Relaxed structures from a DFT study of these cases:
- bis(ethylcyclopentadienyl)ruthenium adsorbed on a full inhibitor layer of butanethiol (bound by BuSH → C4H9S* + ½ H2; 5.7 per nm²) on bare Ru(0001)
- the reaction Ru(EtCp)2 → C14H17Ru* + H* (by C-H scission; Ru(EtCp)2 = bis(ethylcyclopentadienyl)ruthenium) at a full inhibitor layer of butanethiol (bound by BuSH → C4H9S* + ½ H2; 5.7 per nm²) on bare Ru(0001)
- the reaction [C4H9S]* + Ru(EtCp)2 → EtCp* + [C4H9S]Ru(EtCp) (Ru(EtCp)2 = bis(ethylcyclopentadienyl)ruthenium) at a full inhibitor layer of butanethiol (bound by BuSH → C4H9S* + ½ H2; 5.7 per nm²) on bare Ru(0001)
- bis(ethylcyclopentadienyl)ruthenium adsorbed on a full inhibitor layer of butanethiol (bound by BuSH → C4H9S* + ½ H2; 5.7 per nm²), less one molecule per cell, on bare Ru(0001)
- the reaction Ru(EtCp)2 → C14H17Ru* + H* (by C-H scission; Ru(EtCp)2 = bis(ethylcyclopentadienyl)ruthenium) at a full inhibitor layer of butanethiol (bound by BuSH → C4H9S* + ½ H2; 5.7 per nm²), less one molecule per cell, on bare Ru(0001)
- the reaction [C4H9S]* + Ru(EtCp)2 → EtCp* + [C4H9S]Ru(EtCp) (Ru(EtCp)2 = bis(ethylcyclopentadienyl)ruthenium) at a full inhibitor layer of butanethiol (bound by BuSH → C4H9S* + ½ H2; 5.7 per nm²), less one molecule per cell, on bare Ru(0001)

They can include metastable forms and reference structures, such as a clean host or a free molecule. Learned potentials proposed many of the starting structures, and made any amorphous part.

A slab (C46H90Ru101S8), relaxed in r2SCAN+rVV10 with the first 50 atoms held:
245
Lattice="13.485 0 0 -6.7425 11.6784 0 0 0 32.5" pbc="T T F"
Ru 0 1.557 6
Ru 2.697 1.557 6
Ru 5.394 1.557 6
Ru 8.091 1.557 6
Ru 10.788 1.557 6
Ru -1.349 3.893 6
Ru 1.348 3.893 6
Ru 4.045 3.893 6
Ru 6.742 3.893 6
Ru 9.439 3.893 6
Ru -2.697 6.229 6
Ru 0 6.229 6
Ru 2.697 6.229 6
Ru 5.394 6.229 6
Ru 8.091 6.229 6
Ru -4.046 8.564 6
Ru -1.349 8.564 6
Ru 1.348 8.564 6
Ru 4.045 8.564 6
Ru 6.742 8.564 6
Ru -5.394 10.9 6
Ru -2.697 10.9 6
Ru 0 10.9 6
Ru 2.697 10.9 6
Ru 5.394 10.9 6
Ru 1.348 0.779 8.126
Ru 4.045 0.779 8.126
Ru 6.742 0.779 8.126
Ru 9.439 0.779 8.126
Ru 12.136 0.779 8.126
Ru 0 3.114 8.126
Ru 2.697 3.114 8.126
Ru 5.394 3.114 8.126
Ru 8.091 3.114 8.126
Ru 10.788 3.114 8.126
Ru -1.349 5.45 8.126
Ru 1.348 5.45 8.126
Ru 4.045 5.45 8.126
Ru 6.742 5.45 8.126
Ru 9.439 5.45 8.126
Ru -2.697 7.786 8.126
Ru 0 7.786 8.126
Ru 2.697 7.786 8.126
Ru 5.394 7.786 8.126
Ru 8.091 7.786 8.126
Ru -4.046 10.121 8.126
Ru -1.349 10.121 8.126
Ru 1.348 10.121 8.126
Ru 4.045 10.121 8.126
Ru 6.742 10.121 8.126
Ru 5.388 1.559 10.239
Ru 8.092 1.553 10.245
Ru 10.789 1.56 10.235
Ru -1.357 3.891 10.25
Ru 6.738 3.899 10.247
Ru -2.703 6.238 10.238
Ru -0.008 6.224 10.236
Ru 5.4 6.238 10.249
Ru -4.047 8.567 10.235
Ru 4.052 8.565 10.234
Ru -2.7 10.906 10.23
Ru 0.003 10.906 10.248
Ru 2.704 10.904 10.236
Ru 0.005 1.546 10.258
Ru 2.684 1.563 10.26
Ru 1.358 3.885 10.253
Ru 4.043 3.889 10.253
Ru 9.448 3.896 10.257
Ru 2.696 6.231 10.26
Ru 8.094 6.229 10.25
Ru -1.355 8.558 10.256
Ru 1.356 8.555 10.252
Ru 6.743 8.565 10.261
Ru -5.387 10.907 10.251
Ru 5.395 10.904 10.26
Ru 1.351 0.777 12.301
Ru 4.031 0.766 12.311
Ru 6.78 0.777 12.317
Ru 9.455 0.768 12.305
Ru 0.012 3.115 12.32
Ru 5.402 3.098 12.315
Ru 10.787 3.099 12.332
Ru 8.089 3.157 12.308
Ru -1.343 5.44 12.308
Ru 4.046 5.422 12.308
Ru 9.423 5.424 12.328
Ru 1.328 5.474 12.301
Ru 6.746 5.467 12.279
Ru -2.693 7.762 12.326
Ru 0 7.8 12.323
Ru 2.704 7.772 12.328
Ru 5.427 7.772 12.342
Ru 8.07 7.79 12.33
Ru -4.037 10.133 12.303
Ru -1.342 10.116 12.304
Ru 1.347 10.134 12.316
Ru 4.049 10.119 12.314
Ru 6.761 10.161 12.285
Ru 12.177 0.748 12.352
Ru 2.694 3.143 12.365
S 5.362 1.504 14.041
S 4.048 8.581 14.029
S 0 9.333 14.049
S 10.719 1.541 14.094
S -0.138 4.602 14.091
S -4.104 8.618 14.058
S 3.609 4.329 14.309
S 8.586 4.379 14.284
H 6.88 6.118 14.7
H -4.487 11.378 14.813
H -6.046 10.62 14.977
H 6.329 4.488 15.148
C 7.174 5.179 15.191
H 1.939 5.907 15.18
H 8.672 1.461 15.32
H -1.856 3.775 15.478
H -2.207 6.219 15.489
C -5.094 10.774 15.502
C 9.694 1.224 15.626
H 3.588 1.843 15.568
C 2.824 5.412 15.583
H 5.096 10.766 15.562
C 4.56 1.36 15.699
C -1.025 4.448 15.694
C -4.41 9.441 15.703
H 9.773 0.145 15.777
H 4.398 0.287 15.838
H 1.226 1.784 15.784
H 3.59 6.169 15.773
C 3.919 9.008 15.823
C -0.013 9.103 15.875
H 2.941 9.492 15.907
H -0.302 0.989 16.08
H 0.753 8.351 16.084
H -0.994 8.677 16.101
C -1.493 5.792 16.206
H -0.641 6.478 16.242
H 5.994 9.394 16.186
H -3.422 9.554 16.162
H -0.484 11.149 16.215
H -5.005 8.745 16.303
C 5.04 9.927 16.265
H -0.337 3.959 16.39
H 3.896 8.069 16.38
H 1.216 10.791 16.355
C 0.684 1.174 16.515
H 10.06 3.081 16.603
H 1.837 3.8 16.597
C 7.605 5.445 16.622
H 8.474 6.115 16.623
C 0.219 10.411 16.603
H 5.426 3.057 16.672
H 6.367 1.584 16.843
C 5.345 1.977 16.835
C 10.117 2.016 16.844
C 2.525 4.618 16.839
C -5.323 11.548 16.787
H 6.18 7.004 17.038
H 11.16 1.798 17.104
H 7.941 4.502 17.076
H 2.391 0.076 17.25
H 3.447 4.143 17.197
H 0.553 1.763 17.429
H 5.612 5.393 17.434
H -3.243 7.533 17.45
H 10.485 5.029 17.533
C 6.492 6.047 17.474
H -5.876 10.938 17.51
C -2.127 5.685 17.589
H 1.018 5.952 17.598
C 4.841 10.438 17.695
H 8.183 1.997 17.771
H 3.818 10.816 17.795
H 5.494 11.3 17.861
C 9.212 1.74 18.043
C 1.935 5.471 17.957
H 3.622 2.023 18.118
C -2.545 7.042 18.134
C 0.075 10.298 18.121
C 4.667 1.692 18.173
H 2.631 6.284 18.2
H -1.679 7.701 18.248
H 4.635 0.608 18.334
H 9.209 0.668 18.27
H -1.425 5.205 18.283
H 2.091 9.566 18.441
H -0.951 9.999 18.372
H 0.868 8.299 18.481
H 0.211 11.299 18.547
H 4.483 8.508 18.643
H 6.158 9.063 18.725
C 1.07 9.336 18.759
C 5.116 9.391 18.766
C 6.933 6.247 18.918
H 0.921 3.854 18.986
H 7.778 6.939 18.971
H 9.554 3.602 19.103
H -3.031 6.958 19.108
H -4.061 9.343 19.128
H 5.351 3.453 19.241
C 1.631 4.656 19.208
C 9.626 2.526 19.281
H 2.502 0.354 19.394
H 6.394 2.045 19.441
C 5.352 2.365 19.354
H 7.254 5.299 19.359
H 6.132 6.654 19.538
H 10.66 2.306 19.554
H 2.54 4.191 19.602
H 1.041 9.395 19.849
H 4.94 9.79 19.767
H -0.287 1.666 19.908
C -4.565 9.875 19.923
H 1.199 5.272 20
H 8.994 2.286 20.139
C -4.66 11.295 20.06
H 4.847 2.12 20.29
H -1.156 8.38 20.429
H -0.907 11.073 20.803
C -0.395 1.694 20.995
C -5.25 9.286 21.031
H 8.123 8.229 21.222
C -5.404 11.594 21.244
H 12.281 1.011 21.263
H -0.692 2.705 21.281
H -1.662 6.117 21.253
H 1.701 1.999 21.421
H -3.076 7.144 21.54
C -1.197 8.217 21.509
C 0.914 1.282 21.674
C -1.439 10.808 21.706
C -2.032 6.979 21.812
H -0.162 8.04 21.828
C -5.767 10.345 21.841
Ru -3.589 10.49 21.769
C -1.692 9.471 22.161
C 4.724 0.045 22.639
H 4.742 1.122 22.57
H 0.797 1.309 22.761
H 7.155 10.226 22.756
H -1.998 6.725 22.873
C -2.437 9.576 23.38
C -2.638 10.96 23.673
H -2.801 8.748 23.97
H -3.174 11.356 24.522

A slab (C32H72Ru100S8), relaxed in r2SCAN+rVV10 with the first 50 atoms held:
212
Lattice="13.485 0 0 -6.7425 11.6784 0 0 0 27.5" pbc="T T F"
Ru 0 1.557 6
Ru 2.697 1.557 6
Ru 5.394 1.557 6
Ru 8.091 1.557 6
Ru 10.788 1.557 6
Ru -1.349 3.893 6
Ru 1.348 3.893 6
Ru 4.045 3.893 6
Ru 6.742 3.893 6
Ru 9.439 3.893 6
Ru -2.697 6.229 6
Ru 0 6.229 6
Ru 2.697 6.229 6
Ru 5.394 6.229 6
Ru 8.091 6.229 6
Ru -4.046 8.564 6
Ru -1.349 8.564 6
Ru 1.348 8.564 6
Ru 4.045 8.564 6
Ru 6.742 8.564 6
Ru -5.394 10.9 6
Ru -2.697 10.9 6
Ru 0 10.9 6
Ru 2.697 10.9 6
Ru 5.394 10.9 6
Ru 1.348 0.779 8.126
Ru 4.045 0.779 8.126
Ru 6.742 0.779 8.126
Ru 9.439 0.779 8.126
Ru 12.136 0.779 8.126
Ru 0 3.114 8.126
Ru 2.697 3.114 8.126
Ru 5.394 3.114 8.126
Ru 8.091 3.114 8.126
Ru 10.788 3.114 8.126
Ru -1.349 5.45 8.126
Ru 1.348 5.45 8.126
Ru 4.045 5.45 8.126
Ru 6.742 5.45 8.126
Ru 9.439 5.45 8.126
Ru -2.697 7.786 8.126
Ru 0 7.786 8.126
Ru 2.697 7.786 8.126
Ru 5.394 7.786 8.126
Ru 8.091 7.786 8.126
Ru -4.046 10.121 8.126
Ru -1.349 10.121 8.126
Ru 1.348 10.121 8.126
Ru 4.045 10.121 8.126
Ru 6.742 10.121 8.126
Ru 5.385 1.558 10.24
Ru 8.094 1.553 10.246
Ru 10.787 1.556 10.228
Ru -1.359 3.888 10.242
Ru 6.735 3.897 10.249
Ru -2.704 6.239 10.222
Ru -0.002 6.225 10.231
Ru 5.4 6.232 10.243
Ru 8.092 6.229 10.249
Ru -4.047 8.571 10.227
Ru -1.351 8.555 10.247
Ru 4.054 8.562 10.235
Ru 0.006 10.905 10.246
Ru 2.701 10.906 10.227
Ru 0.011 1.552 10.27
Ru 2.681 1.562 10.262
Ru 1.359 3.891 10.264
Ru 4.039 3.89 10.258
Ru 9.442 3.893 10.25
Ru 2.699 6.229 10.264
Ru 1.358 8.557 10.256
Ru 6.741 8.564 10.256
Ru -5.388 10.91 10.264
Ru -2.706 10.9 10.26
Ru 5.394 10.902 10.263
Ru 12.187 0.745 12.348
Ru 1.352 0.774 12.314
Ru 4.018 0.767 12.324
Ru 6.787 0.772 12.309
Ru 9.436 0.753 12.316
Ru -0.003 3.114 12.324
Ru 5.409 3.1 12.322
Ru 10.792 3.102 12.312
Ru 8.086 3.158 12.313
Ru -1.34 5.435 12.272
Ru 4.045 5.419 12.323
Ru 9.429 5.424 12.318
Ru 1.295 5.481 12.326
Ru 6.738 5.469 12.279
Ru -2.696 7.761 12.304
Ru 0.004 7.808 12.321
Ru 2.698 7.767 12.33
Ru 5.429 7.765 12.342
Ru 8.074 7.773 12.321
Ru -1.351 10.121 12.3
Ru 1.333 10.123 12.312
Ru 4.044 10.105 12.305
Ru 6.748 10.154 12.292
Ru 2.689 3.138 12.375
Ru -4.057 10.162 12.351
S 5.406 1.462 14.009
S 10.762 1.531 14.015
S -4.036 8.53 13.999
S 4.111 8.596 14.045
S -0.099 4.76 14.145
S 0.068 9.311 14.088
S 3.638 4.244 14.297
S 8.701 4.351 14.281
H 6.089 10.388 14.864
H 7.404 6.281 15.007
H -1.24 6.651 15.074
H 2.271 6.043 15.195
H 6.514 4.775 15.277
H -2.112 5.15 15.402
C 7.495 5.251 15.367
C -1.13 5.629 15.447
C 2.738 5.155 15.624
H 1.683 8.461 15.601
H 6.627 8.94 15.697
C 4.519 9.23 15.743
C 4.944 1.323 15.782
C 10.241 1.459 15.781
H 3.933 1.738 15.828
H 9.192 1.766 15.768
C -4.032 8.293 15.822
C 0.713 8.938 15.772
C 5.93 9.781 15.769
H 3.767 9.998 15.943
H 4.894 0.248 15.976
H 1.954 4.479 15.974
H -3.506 7.349 15.984
H 10.3 0.402 16.054
H 8.409 8.161 16.109
H 1.45 10.918 16.148
H 0.033 8.202 16.206
H -3.82 10.388 16.229
H 4.489 6.161 16.346
H 5.948 3.097 16.422
H 4.376 8.399 16.439
H -2.326 9.477 16.369
H 12.141 2.144 16.528
H 10.89 3.378 16.456
H 6.903 1.632 16.616
C -3.401 9.439 16.584
C 0.821 10.17 16.646
C 5.892 2.044 16.715
C 11.074 2.327 16.7
C 3.7 5.51 16.743
C 8.041 5.197 16.786
C -0.515 5.59 16.829
H 9.076 5.559 16.781
H 0.484 6.029 16.795
H -0.168 10.629 16.759
H -6.186 10.923 16.946
H 5.687 11.591 16.895
C 6.239 10.65 16.987
H 8.092 4.153 17.121
H 4.203 4.601 17.1
H -0.391 4.555 17.166
H 7.078 7.027 17.38
H 2.457 7.074 17.535
H -1.51 7.387 17.451
C 7.223 6.014 17.777
C -1.358 6.371 17.834
H 6.221 5.586 17.853
H -2.358 5.927 17.9
C 2.984 6.188 17.909
H 2.393 9.411 17.905
C 1.385 9.825 18.023
C -3.647 9.279 18.083
C 5.419 1.93 18.162
C 10.716 2.056 18.159
H 4.388 2.3 18.231
H 9.641 2.224 18.294
H 2.208 5.514 18.287
H -4.726 9.293 18.267
C 5.917 10.007 18.33
H 5.377 0.873 18.437
H 10.892 0.997 18.381
H -3.299 8.292 18.403
H 6.415 9.039 18.44
H 4.843 9.836 18.445
H 8.706 0.176 18.497
H 0.78 9.027 18.469
H -3.318 11.347 18.628
H 4.68 7.283 18.714
H -1.883 10.328 18.764
H 6.291 3.752 18.931
C -2.967 10.353 18.913
H -0.921 2.79 19.025
H -2.225 3.978 18.988
C 1.425 11.025 18.957
H 7.336 2.341 19.088
C 6.299 2.683 19.145
C 11.486 2.922 19.144
C 3.906 6.59 19.052
H 8.843 6.578 19.098
C 7.87 6.086 19.153
C -0.72 6.443 19.215
H 0.264 6.913 19.162
H 6.238 10.641 19.159
H 0.417 11.377 19.189
H 4.41 5.717 19.477
H 8.031 5.087 19.565
H -0.583 5.447 19.64
H 7.252 6.644 19.861
H -1.331 7.024 19.91
H 3.35 7.077 19.856
H 1.921 10.785 19.9
H -3.159 10.221 19.98
H 5.96 2.547 20.174
H 11.23 2.675 20.176

A slab (C46H90Ru101S8), relaxed in r2SCAN+rVV10 with the first 50 atoms held:
245
Lattice="13.485 0 0 -6.7425 11.6784 0 0 0 32.5" pbc="T T F"
Ru 0 1.557 6
Ru 2.697 1.557 6
Ru 5.394 1.557 6
Ru 8.091 1.557 6
Ru 10.788 1.557 6
Ru -1.349 3.893 6
Ru 1.348 3.893 6
Ru 4.045 3.893 6
Ru 6.742 3.893 6
Ru 9.439 3.893 6
Ru -2.697 6.229 6
Ru 0 6.229 6
Ru 2.697 6.229 6
Ru 5.394 6.229 6
Ru 8.091 6.229 6
Ru -4.046 8.564 6
Ru -1.349 8.564 6
Ru 1.348 8.564 6
Ru 4.045 8.564 6
Ru 6.742 8.564 6
Ru -5.394 10.9 6
Ru -2.697 10.9 6
Ru 0 10.9 6
Ru 2.697 10.9 6
Ru 5.394 10.9 6
Ru 1.348 0.779 8.126
Ru 4.045 0.779 8.126
Ru 6.742 0.779 8.126
Ru 9.439 0.779 8.126
Ru 12.136 0.779 8.126
Ru 0 3.114 8.126
Ru 2.697 3.114 8.126
Ru 5.394 3.114 8.126
Ru 8.091 3.114 8.126
Ru 10.788 3.114 8.126
Ru -1.349 5.45 8.126
Ru 1.348 5.45 8.126
Ru 4.045 5.45 8.126
Ru 6.742 5.45 8.126
Ru 9.439 5.45 8.126
Ru -2.697 7.786 8.126
Ru 0 7.786 8.126
Ru 2.697 7.786 8.126
Ru 5.394 7.786 8.126
Ru 8.091 7.786 8.126
Ru -4.046 10.121 8.126
Ru -1.349 10.121 8.126
Ru 1.348 10.121 8.126
Ru 4.045 10.121 8.126
Ru 6.742 10.121 8.126
Ru 5.389 1.557 10.238
Ru 8.096 1.553 10.219
Ru 10.79 1.559 10.234
Ru 1.353 3.885 10.246
Ru 6.736 3.895 10.248
Ru 9.442 3.897 10.25
Ru -2.704 6.242 10.228
Ru -0.009 6.231 10.232
Ru 5.4 6.236 10.243
Ru 8.09 6.228 10.244
Ru -4.047 8.574 10.231
Ru -1.346 8.557 10.245
Ru 4.048 8.563 10.224
Ru 0.01 10.904 10.238
Ru 2.699 10.903 10.228
Ru 0.018 1.549 10.27
Ru 2.672 1.55 10.278
Ru -1.357 3.899 10.25
Ru 4.04 3.892 10.26
Ru 2.697 6.233 10.263
Ru 1.351 8.559 10.253
Ru 6.739 8.566 10.251
Ru -5.389 10.906 10.266
Ru -2.708 10.904 10.261
Ru 5.401 10.904 10.25
Ru 12.155 0.743 12.332
Ru 4.057 0.77 12.313
Ru 6.773 0.788 12.281
Ru 9.44 0.766 12.289
Ru 5.421 3.115 12.31
Ru 8.089 3.148 12.302
Ru 10.786 3.107 12.312
Ru -0.01 3.161 12.315
Ru 2.702 3.155 12.33
Ru 4.049 5.431 12.322
Ru 9.419 5.422 12.325
Ru -1.35 5.459 12.299
Ru 1.335 5.48 12.295
Ru 6.742 5.473 12.278
Ru -2.685 7.758 12.304
Ru 0.01 7.822 12.326
Ru 2.688 7.767 12.321
Ru 5.436 7.766 12.337
Ru 8.063 7.763 12.317
Ru -1.345 10.119 12.296
Ru 1.336 10.131 12.319
Ru 4.05 10.122 12.304
Ru 6.706 10.13 12.306
Ru -4.023 10.123 12.378
Ru 1.333 0.852 12.49
H -5.397 10.954 13.309
S 5.475 1.408 14.047
S 10.758 1.498 14.043
S -4.041 8.473 13.99
S 4.051 8.556 13.984
S -0.242 4.669 14.139
S 0.093 9.314 14.128
S 3.623 4.222 14.269
S 8.706 4.284 14.281
C 1.522 1.287 14.642
H 2.603 1.373 14.783
H 1.107 2.284 14.804
H 7.223 6.04 15.128
H -2.279 4.252 15.334
H 6.528 4.424 15.346
H 2.278 5.966 15.314
H 8.834 1.353 15.432
C 7.447 5.011 15.432
H 6.048 9.766 15.402
H 1.642 8.177 15.526
H 3.095 11.567 15.523
H 6.708 0.115 15.602
C 9.853 0.981 15.572
C 2.682 5.007 15.645
H -0.103 0.253 15.681
C 5.808 0.716 15.726
C -1.235 4.287 15.655
C 0.659 8.597 15.747
H -5.317 11.042 15.671
C 0.984 0.362 15.756
C -4.267 8.284 15.788
C 4.217 8.742 15.801
H 4.973 0.041 15.926
H -0.916 3.283 15.932
H 1.849 4.335 15.87
H 9.176 7.203 15.938
H -0.021 7.768 15.949
H 8.241 8.711 16.019
H 6.244 8.174 16.111
H 3.519 9.535 16.086
H 3.883 7.8 16.238
C 5.646 9.089 16.165
H -2.197 8.541 16.286
H -1.405 6.259 16.485
H -3.169 9.997 16.455
H 6.871 2.372 16.556
H 4.493 5.708 16.581
C -3.174 8.914 16.616
H 1.321 10.448 16.629
H 11.553 1.245 16.84
C 10.491 1.509 16.833
C 5.978 1.781 16.79
H 5.131 2.473 16.763
H 10.428 2.601 16.837
C 8.038 4.949 16.834
C -1.007 5.28 16.78
C 3.597 5.136 16.85
H 0.068 5.413 16.942
H 8.986 5.498 16.85
C 0.688 9.593 16.893
C 1.377 1.026 17.048
H 8.303 3.911 17.073
H 3.944 4.139 17.139
H -0.318 9.991 17.054
H 3.504 0.427 17.264
C 5.752 9.741 17.539
H 5.19 10.682 17.521
C 2.7 1.073 17.579
H -0.398 2.262 17.563
H 6.751 6.488 17.582
C 0.643 2.049 17.722
H 6.789 10.037 17.724
H 2.703 6.84 17.78
C 7.104 5.501 17.901
H 8.743 1.073 17.994
H -2.751 4.869 17.987
H 6.215 4.866 17.954
C 2.881 5.792 18.023
H 2.254 8.675 18.018
H 6.86 0.365 18.146
C 9.825 0.948 18.08
C -1.661 4.834 18.09
H 1.888 5.345 18.123
C -3.4 8.592 18.088
H 3.263 11.546 18.122
C 6.117 1.165 18.181
H -3.426 7.502 18.203
C 1.209 8.949 18.178
H -1.415 3.788 18.284
H 0.678 8.005 18.349
H -4.386 8.964 18.387
H 5.179 0.679 18.465
C 2.807 2.159 18.501
H 4.24 8.479 18.466
C 1.517 2.772 18.589
H -1.343 8.834 18.666
C 5.244 8.855 18.669
H 5.892 7.986 18.806
H -2.336 10.267 18.94
H 3.693 2.454 19.041
H 7.488 2.609 19.028
C -2.327 9.176 18.984
H -1.453 6.724 19.142
H 1.245 3.611 19.211
Ru 1.403 0.771 19.337
C 6.514 2.171 19.251
H 5.8 2.996 19.315
C 7.754 5.607 19.274
C -1.226 5.667 19.288
H 4.625 6.102 19.281
H 8.575 6.327 19.267
H 1.72 10.727 19.322
H 11.418 1.542 19.41
C 10.329 1.611 19.353
H 10.063 2.672 19.371
C 3.619 5.685 19.35
C 1.125 9.819 19.427
H -0.147 5.585 19.451
H 8.161 4.646 19.596
H 5.203 9.385 19.621
H 0.101 10.121 19.647
H 3.714 4.642 19.662
H 7.518 9.586 19.846
H 7.037 5.93 20.034
H -2.458 8.875 20.026
H 3.091 6.221 20.144
H 6.575 1.703 20.236
H -1.726 5.342 20.203
H 9.911 1.146 20.25
H 1.506 9.275 20.295
C -5.833 10.541 20.326
H 5.584 11.407 20.344
C 6.628 11.499 20.6
H -3.648 10.562 20.818
C -4.607 11.051 20.846
H -0.98 2.47 21.097
C 0.467 0.925 21.302
C 1.862 0.638 21.448
H 1.285 3.584 21.459
C -0.266 2.115 21.846
H 2.59 1.277 21.925
C 0.64 3.261 22.279
H 0.05 4.118 22.605
H -0.868 1.79 22.703
H 1.283 2.966 23.11
